Relaxed crystal structures

Ti2FeNi (Fm-3m), no spin, relaxed in r2SCAN:
{"group": "Fm-3m", "cell": {"a": 5.926}, "sites": [["Ti", "8c", 0.25, 0.25, 0.25], ["Fe", "4a", 0, 0, 0], ["Ni", "4b", 0.5, 0.5, 0.5]]}

V5Fe2Si (Pn-3m), relaxed in r2SCAN:
{"group": "Pn-3m", "origin": 1, "cell": {"a": 5.842}, "sites": [["Si", "2a", 0, 0, 0], ["Fe", "4b", 0.25, 0.25, 0.25], ["V", "4c", 0.75, 0.75, 0.75], ["V", "6d", 0, 0.5, 0.5]]}

FeCoNi2Al2 (P-3m1), relaxed in r2SCAN:
{"group": "P-3m1", "cell": {"a": 4.045, "c": 4.941}, "sites": [["Fe", "1a", 0, 0, 0], ["Co", "1b", 0, 0, 0.5], ["Ni", "2d", "1/3", "2/3", 0.8299], ["Al", "2d", "1/3", "2/3", 0.3274]]}

FeNi2Si3 (Pnma), relaxed in r2SCAN:
{"group": "Pnma", "cell": {"a": 5.336, "b": 9.146, "c": 5.821}, "sites": [["Fe", "4c", 0.0068, 0.25, 0.1886], ["Ni", "8d", 0.0044, 0.5773, 0.1918], ["Si", "4c", 0.1856, 0.25, 0.5662], ["Si", "8d", 0.1812, 0.5878, 0.5652]]}

Fe3Ni2CuSi12 (P4/mmm), relaxed in r2SCAN:
{"group": "P4/mmm", "cell": {"a": 3.79, "c": 16.156}, "sites": [["Cu", "1a", 0, 0, 0], ["Ni", "2g", 0, 0, 0.3347], ["Fe", "2h", 0.5, 0.5, 0.1682], ["Fe", "1d", 0.5, 0.5, 0.5], ["Si", "4i", 0, 0.5, 0.0899], ["Si", "4i", 0, 0.5, 0.2506], ["Si", "4i", 0, 0.5, 0.4193]]}

FeCoSi4 (P4/mmm), no spin, relaxed in r2SCAN:
{"group": "P4/mmm", "cell": {"a": 3.779, "c": 5.302}, "sites": [["Fe", "1a", 0, 0, 0], ["Co", "1d", 0.5, 0.5, 0.5], ["Si", "4i", 0, 0.5, 0.2491]]}

Fe4Co3NiSi16 (P4/mmm), relaxed in r2SCAN:
{"group": "P4/mmm", "cell": {"a": 7.555, "c": 5.337}, "sites": [["Ni", "1a", 0, 0, 0], ["Co", "1c", 0.5, 0.5, 0], ["Co", "2f", 0, 0.5, 0], ["Fe", "4k", 0.2485, 0.2485, 0.5], ["Si", "8s", 0.2536, 0, 0.2505], ["Si", "8t", 0.2509, 0.5, 0.2513]]}

Fe2CoNi5Al4 (P-3m1), relaxed in r2SCAN:
{"group": "P-3m1", "cell": {"a": 4.043, "c": 9.881}, "sites": [["Co", "1a", 0, 0, 0], ["Ni", "1b", 0, 0, 0.5], ["Fe", "2c", 0, 0, 0.2488], ["Ni", "2d", "1/3", "2/3", 0.1659], ["Ni", "2d", "1/3", "2/3", 0.6673], ["Al", "2d", "1/3", "2/3", 0.9136], ["Al", "2d", "1/3", "2/3", 0.4152]]}

Fe4Ni3PtSi16 (P4/mmm), relaxed in r2SCAN:
{"group": "P4/mmm", "cell": {"a": 7.58, "c": 5.465}, "sites": [["Pt", "1a", 0, 0, 0], ["Ni", "1c", 0.5, 0.5, 0], ["Ni", "2f", 0, 0.5, 0], ["Fe", "4k", 0.2528, 0.2528, 0.5], ["Si", "8s", 0.2617, 0, 0.2692], ["Si", "8t", 0.2518, 0.5, 0.2531]]}

Fe4Ni3PtSi16 (P4/mmm), relaxed in PBEsol:
{"group": "P4/mmm", "cell": {"a": 7.567, "c": 5.473}, "sites": [["Pt", "1a", 0, 0, 0], ["Ni", "1c", 0.5, 0.5, 0], ["Ni", "2f", 0, 0.5, 0], ["Fe", "4k", 0.2533, 0.2533, 0.5], ["Si", "8s", 0.2613, 0, 0.2691], ["Si", "8t", 0.2515, 0.5, 0.2522]]}

Fe4Ni3PtSi16 (I4/mmm), relaxed in r2SCAN:
{"group": "I4/mmm", "cell": {"a": 7.6, "c": 10.871}, "sites": [["Pt", "2a", 0, 0, 0], ["Ni", "2b", 0, 0, 0.5], ["Ni", "4c", 0, 0.5, 0], ["Fe", "8f", 0.25, 0.25, 0.25], ["Si", "16n", 0, 0.2615, 0.134], ["Si", "16n", 0, 0.2487, 0.3726]]}

Fe4Ni3PtSi16 (P-4m2), relaxed in r2SCAN:
{"group": "P-4m2", "cell": {"a": 5.402, "c": 10.763}, "sites": [["Pt", "1a", 0, 0, 0], ["Ni", "1c", 0.5, 0.5, 0.5], ["Ni", "2g", 0, 0.5, 0.2539], ["Fe", "1b", 0.5, 0.5, 0], ["Fe", "1d", 0, 0, 0.5], ["Fe", "2g", 0, 0.5, 0.7454], ["Si", "8l", 0.2663, 0.2589, 0.1328], ["Si", "8l", 0.2493, 0.2438, 0.3776]]}
